Relaxed structures: Fm-3m Co(100) on Cmcm ZrGe2(010)

5 cells of Co(100) on 2 of ZrGe2(010), with [031] along [101]; the film is strained by −2.7% and −3.9% in the plane and +3.6% along its normal. The learned potential PET-MAD placed the film on the substrate, for up to three pairs of terminations. DFT then relaxed up to 6 Å on each side of the interface, with the rest of the substrate held and the rest of the film rigid, and the same atoms of each slab alone.

The interface (Co35Ge16Zr8), relaxed in r2SCAN+rVV10:
59
Lattice="3.7623 3.81 0 -3.7623 3.81 0 0 0 40.32" pbc="T T F"
Ge 0.941 1.902 7.43
Ge 0.941 5.712 7.43
Zr -0.942 3.808 7.526
Zr 2.82 3.808 7.526
Ge -0.942 1.903 9.552
Ge -0.942 5.713 9.552
Zr -2.822 3.807 10.355
Zr 0.94 3.807 10.355
Ge 0.941 1.905 12.507
Ge -0.941 3.81 12.517
Ge 2.822 3.81 12.517
Ge 0.941 5.715 12.507
Zr -0.941 1.905 14.695
Zr -0.941 5.715 14.695
Ge -2.822 3.81 15.421
Ge 0.941 3.81 15.421
Ge -0.943 3.808 17.176
Ge 2.821 3.807 17.186
Zr 0.938 1.903 17.868
Zr 0.939 5.711 17.869
Ge -0.691 1.926 20.113
Ge -2.803 3.545 20.109
Ge 0.907 4.061 20.108
Ge -1.202 5.678 20.11
Co -0.955 3.801 21.919
Co 0.513 0.779 22.17
Co 1.337 3.01 22.17
Co 2.024 5.285 22.174
Co -0.174 6.126 22.176
Co -0.208 2.296 23.906
Co -2.439 3.045 23.908
Co 0.526 4.554 23.908
Co -1.705 5.303 23.906
Co 2.806 3.8 23.957
Co 0.55 0.758 25.727
Co 1.299 3.031 25.727
Co -0.957 3.799 25.73
Co 2.047 5.324 25.726
Co -0.198 6.085 25.726
Co -0.205 2.275 27.548
Co -2.462 3.038 27.548
Co 2.805 3.8 27.548
Co 0.548 4.561 27.548
Co -1.709 5.324 27.548
Co 0.548 0.751 29.363
Co 1.301 3.038 29.363
Co -0.957 3.8 29.363
Co 2.053 5.324 29.363
Co -0.205 6.085 29.363
Co -0.205 2.275 31.178
Co -2.462 3.038 31.178
Co 2.805 3.8 31.178
Co 0.548 4.561 31.178
Co -1.709 5.324 31.178
Co 0.548 0.751 32.993
Co 1.301 3.038 32.993
Co -0.957 3.8 32.993
Co 2.053 5.324 32.993
Co -0.205 6.085 32.993

The strained slab of Fm-3m Co(100) alone (Co35), relaxed in r2SCAN+rVV10:
35
Lattice="3.7623 3.81 0 -3.7623 3.81 0 0 0 24" pbc="T T F"
Co 0.546 0.751 6.588
Co 1.299 3.037 6.588
Co -0.958 3.799 6.588
Co 2.051 5.323 6.588
Co -0.206 6.085 6.588
Co -0.206 2.275 8.353
Co -2.463 3.037 8.353
Co 2.804 3.799 8.353
Co 0.547 4.561 8.353
Co -1.711 5.323 8.353
Co 0.546 0.751 10.183
Co 1.299 3.037 10.183
Co -0.958 3.799 10.183
Co 2.051 5.323 10.183
Co -0.206 6.085 10.183
Co -0.206 2.275 12
Co -2.463 3.037 12
Co 2.804 3.799 12
Co 0.547 4.561 12
Co -1.711 5.323 12
Co 0.546 0.751 13.815
Co 1.299 3.037 13.815
Co -0.958 3.799 13.815
Co 2.051 5.323 13.815
Co -0.206 6.085 13.815
Co -0.206 2.275 15.63
Co -2.463 3.037 15.63
Co 2.804 3.799 15.63
Co 0.547 4.561 15.63
Co -1.711 5.323 15.63
Co 0.546 0.751 17.445
Co 1.299 3.037 17.445
Co -0.958 3.799 17.445
Co 2.051 5.323 17.445
Co -0.206 6.085 17.445

The interface (Co35Ge16Zr8), relaxed in r2SCAN+rVV10:
59
Lattice="3.7623 3.81 0 -3.7623 3.81 0 0 0 40.32" pbc="T T F"
Ge -0.941 1.904 7.185
Ge -0.941 5.714 7.185
Zr -2.824 3.809 7.863
Zr 0.938 3.809 7.863
Ge 0.943 1.905 10.011
Ge -0.939 3.81 10.026
Ge 2.824 3.81 10.026
Ge 0.943 5.715 10.011
Zr -0.941 1.905 12.219
Zr -0.941 5.715 12.219
Ge -2.822 3.81 12.944
Ge 0.941 3.81 12.944
Ge -0.941 3.81 14.692
Ge 2.822 3.81 14.692
Zr 0.941 1.905 15.417
Zr 0.941 5.715 15.417
Ge -0.94 1.907 17.563
Ge -2.821 3.811 17.591
Ge 0.941 3.811 17.583
Ge -0.94 5.716 17.594
Zr -0.929 3.663 19.761
Zr 2.814 3.963 19.762
Ge 1.163 1.954 20.49
Ge 0.721 5.672 20.495
Co 0.949 3.815 22.256
Co -1.335 4.623 22.368
Co -0.528 6.824 22.371
Co 0.119 1.471 22.454
Co -1.982 2.353 22.451
Co 1.695 2.301 24.169
Co -0.532 3.082 24.18
Co -2.812 3.817 24.178
Co 2.431 4.552 24.181
Co 0.205 5.334 24.169
Co 0.196 1.531 25.971
Co -2.058 2.293 25.971
Co 0.95 3.817 25.977
Co -1.309 4.584 25.973
Co -0.553 6.861 25.972
Co 1.703 2.293 27.789
Co -0.555 3.055 27.789
Co -2.812 3.817 27.789
Co 2.455 4.579 27.789
Co 0.198 5.341 27.789
Co 0.198 1.531 29.604
Co -2.06 2.293 29.604
Co 0.95 3.817 29.604
Co -1.307 4.579 29.604
Co -0.555 6.865 29.604
Co 1.703 2.293 31.419
Co -0.555 3.055 31.419
Co -2.812 3.817 31.419
Co 2.455 4.579 31.419
Co 0.198 5.341 31.419
Co 0.198 1.531 33.234
Co -2.06 2.293 33.234
Co 0.95 3.817 33.234
Co -1.307 4.579 33.234
Co -0.555 6.865 33.234

The interface (Co35Ge16Zr8), relaxed in r2SCAN+rVV10:
59
Lattice="3.7623 3.81 0 -3.7623 3.81 0 0 0 40.32" pbc="T T F"
Ge 0.939 1.903 7.216
Ge -0.938 3.814 7.24
Ge 2.824 3.814 7.24
Ge 0.939 5.713 7.216
Zr -0.943 1.9 9.527
Zr -0.943 5.71 9.527
Ge -2.823 3.805 10.016
Ge 0.939 3.805 10.016
Ge -0.941 3.81 11.869
Ge 2.822 3.81 11.869
Zr 0.941 1.905 12.594
Zr 0.941 5.715 12.594
Ge -0.941 1.905 14.783
Ge -2.822 3.81 14.773
Ge 0.941 3.81 14.773
Ge -0.941 5.715 14.783
Zr -0.937 3.728 16.943
Zr 2.821 3.902 16.944
Ge 1.08 1.903 17.78
Ge 0.804 5.729 17.785
Ge -0.937 1.913 19.344
Zr -2.811 3.826 19.967
Zr 0.945 3.816 19.953
Ge -0.928 5.732 20.485
Co -0.931 1.932 21.982
Co 2.114 3.462 22.325
Co -0.208 4.212 22.326
Co -2.45 5.012 22.333
Co 0.59 6.475 22.336
Co -0.164 0.432 24.069
Co 0.552 2.71 24.062
Co -1.693 3.437 24.068
Co 1.354 4.968 24.062
Co -0.929 5.744 24.157
Co -0.929 1.935 25.888
Co 2.077 3.461 25.888
Co -0.171 4.22 25.888
Co -2.436 4.979 25.891
Co 0.579 6.512 25.891
Co -0.176 0.411 27.707
Co 0.577 2.697 27.707
Co -1.681 3.459 27.707
Co 1.329 4.983 27.707
Co -0.928 5.745 27.707
Co -0.928 1.935 29.521
Co 2.082 3.459 29.521
Co -0.176 4.221 29.521
Co -2.433 4.983 29.521
Co 0.576 6.507 29.521
Co -0.176 0.411 31.336
Co 0.577 2.697 31.336
Co -1.681 3.459 31.336
Co 1.329 4.983 31.336
Co -0.928 5.745 31.336
Co -0.928 1.935 33.151
Co 2.082 3.459 33.151
Co -0.176 4.221 33.151
Co -2.433 4.983 33.151
Co 0.576 6.507 33.151
